Relaxed surfaces of Sc5Hf5Si6 (Amm2)

Miller indices refer to the conventional cell with roughly a = 5.7 Å, b = 13.7 Å, c = 7.9 Å. A slab's termination, or an adsorbate's site, needn't be the most stable one. Unless it was free, the lattice is the bulk crystal's, which may come from another functional.

A (101) slab (25 Hf, 25 Sc and 30 Si atoms), relaxed in r2SCAN with the first 29 atoms held:
80
Lattice="9.6959 0 0 0 13.6555 0 0 0 26.4051" pbc="T T F"
Si 3.496 4.126 11.186
Si 3.496 9.53 11.186
Hf 5.581 2.268 11.433
Hf 0.729 4.56 11.429
Sc 3.188 6.828 11.407
Hf 7.997 6.828 11.435
Hf 0.729 9.096 11.429
Hf 5.581 11.388 11.433
Si 7.672 4.144 11.67
Si 7.672 9.512 11.67
Sc 2.35 1.673 12.011
Sc 2.35 11.982 12.011
Si 7.078 0 12.096
Sc 5.637 5.158 13.133
Si 0.887 6.828 13.063
Sc 5.637 8.498 13.133
Si 0.301 2.702 13.484
Si 0.301 10.954 13.484
Hf 4.802 0 13.734
Sc 9.689 0 13.706
Hf 7.231 2.268 13.727
Hf 2.386 4.56 13.732
Hf 2.386 9.096 13.732
Hf 7.231 11.388 13.727
Si 4.477 2.684 13.968
Si 4.477 10.971 13.968
Sc 8.851 5.155 14.309
Sc 8.851 8.501 14.309
Si 3.884 6.828 14.395
Si 3.872 0 8.023
Si 7.646 6.828 8.686
Sc 2.377 5.126 8.779
Sc 2.377 8.529 8.779
Si 6.609 2.714 8.912
Si 6.609 10.942 8.912
Sc 6.389 0 9.105
Hf 3.895 2.365 9.052
Hf 8.667 4.403 9.085
Hf 8.667 9.253 9.085
Hf 3.895 11.29 9.052
Hf 1.549 0 9.296
Si 1.201 2.722 9.326
Si 1.201 10.934 9.326
Si 0.435 6.828 9.698
Sc 5.658 5.167 9.783
Sc 5.658 8.488 9.783
Si 4.017 0 10.581
Sc 8.816 1.716 10.818
Sc 8.816 11.94 10.818
Si 7.334 0 15.351
Sc 2.446 1.684 15.449
Sc 2.446 11.971 15.449
Si 6.831 4.128 15.8
Si 6.831 9.527 15.8
Hf 8.936 2.201 15.995
Hf 1.59 6.828 16.01
Sc 6.472 6.828 16.013
Hf 8.936 11.455 15.995
Hf 4.04 4.563 16.051
Hf 4.04 9.092 16.051
Si 1.25 4.147 16.26
Si 1.25 9.509 16.26
Sc 5.688 1.729 16.646
Sc 5.688 11.926 16.646
Si 0.809 0 16.859
Sc 8.872 5.107 17.667
Si 4.172 6.828 17.697
Sc 8.872 8.548 17.667
Sc 3.337 0 18.14
Hf 8.083 0 18.08
Si 3.628 2.763 18.193
Si 3.628 10.892 18.193
Hf 0.9 2.313 18.335
Hf 5.811 4.538 18.302
Hf 5.811 9.117 18.302
Hf 0.9 11.343 18.335
Si 7.85 2.67 18.549
Si 7.85 10.986 18.549
Sc 2.308 5.115 18.663
Sc 2.308 8.54 18.663

A (021) slab (20 Hf, 20 Sc and 24 Si atoms), relaxed in r2SCAN with the first 26 atoms held:
64
Lattice="5.6622 0 0 0 20.8392 0 0 0 26.7764" pbc="T T F"
Hf 1.418 1.538 11.315
Hf 4.244 1.538 11.315
Sc 2.831 7.807 11.54
Sc 2.831 13.065 11.485
Si 2.831 15.791 11.638
Si 2.831 19.97 11.71
Si 0 12.843 12.658
Si 0 17.041 12.723
Sc 0 4.164 12.806
Sc 0 19.749 12.857
Hf 1.418 10.456 13.047
Hf 4.244 10.456 13.047
Si 2.831 3.061 13.187
Sc 0 7.453 13.444
Hf 2.831 17.909 13.475
Si 0 1.49 13.733
Hf 1.418 14.931 13.894
Hf 4.244 14.931 13.894
Sc 2.831 0.361 14.119
Sc 2.831 5.618 14.063
Si 2.831 8.344 14.217
Si 2.831 12.524 14.289
Si 0 5.396 15.236
Si 0 9.595 15.301
Sc 0 12.302 15.435
Sc 0 17.556 15.384
Si 0 6.9 7.42
Hf 1.383 4.662 7.988
Hf 4.28 4.662 7.988
Sc 0 1.694 8.401
Hf 1.384 8.768 8.772
Hf 4.278 8.768 8.772
Si 2.831 2.369 8.909
Sc 2.831 20.497 9.085
Si 2.831 6.542 9.278
Si 0 20.288 9.919
Si 0 3.683 10.194
Sc 0 11.422 10.272
Sc 0 6.339 10.353
Si 2.831 10.558 10.474
Hf 1.423 17.941 10.52
Hf 4.24 17.941 10.52
Hf 2.831 4.463 10.899
Sc 0 15.032 10.925
Si 0 8.877 11.181
Hf 1.421 3.04 15.646
Hf 4.241 3.04 15.646
Si 2.831 16.466 15.719
Hf 2.831 10.416 15.982
Sc 0 0.117 16.159
Si 0 14.82 16.228
Hf 1.42 7.454 16.469
Hf 4.242 7.454 16.469
Sc 2.831 19.002 16.514
Sc 2.831 13.925 16.639
Si 2.831 0.847 16.692
Si 2.831 5.074 17.038
Si 0 2.274 17.939
Sc 0 4.896 17.967
Sc 0 9.915 18.017
Si 2.831 9.139 18.233
Hf 2.831 2.781 18.382
Si 0 7.349 18.863
Sc 2.831 6.703 19.225
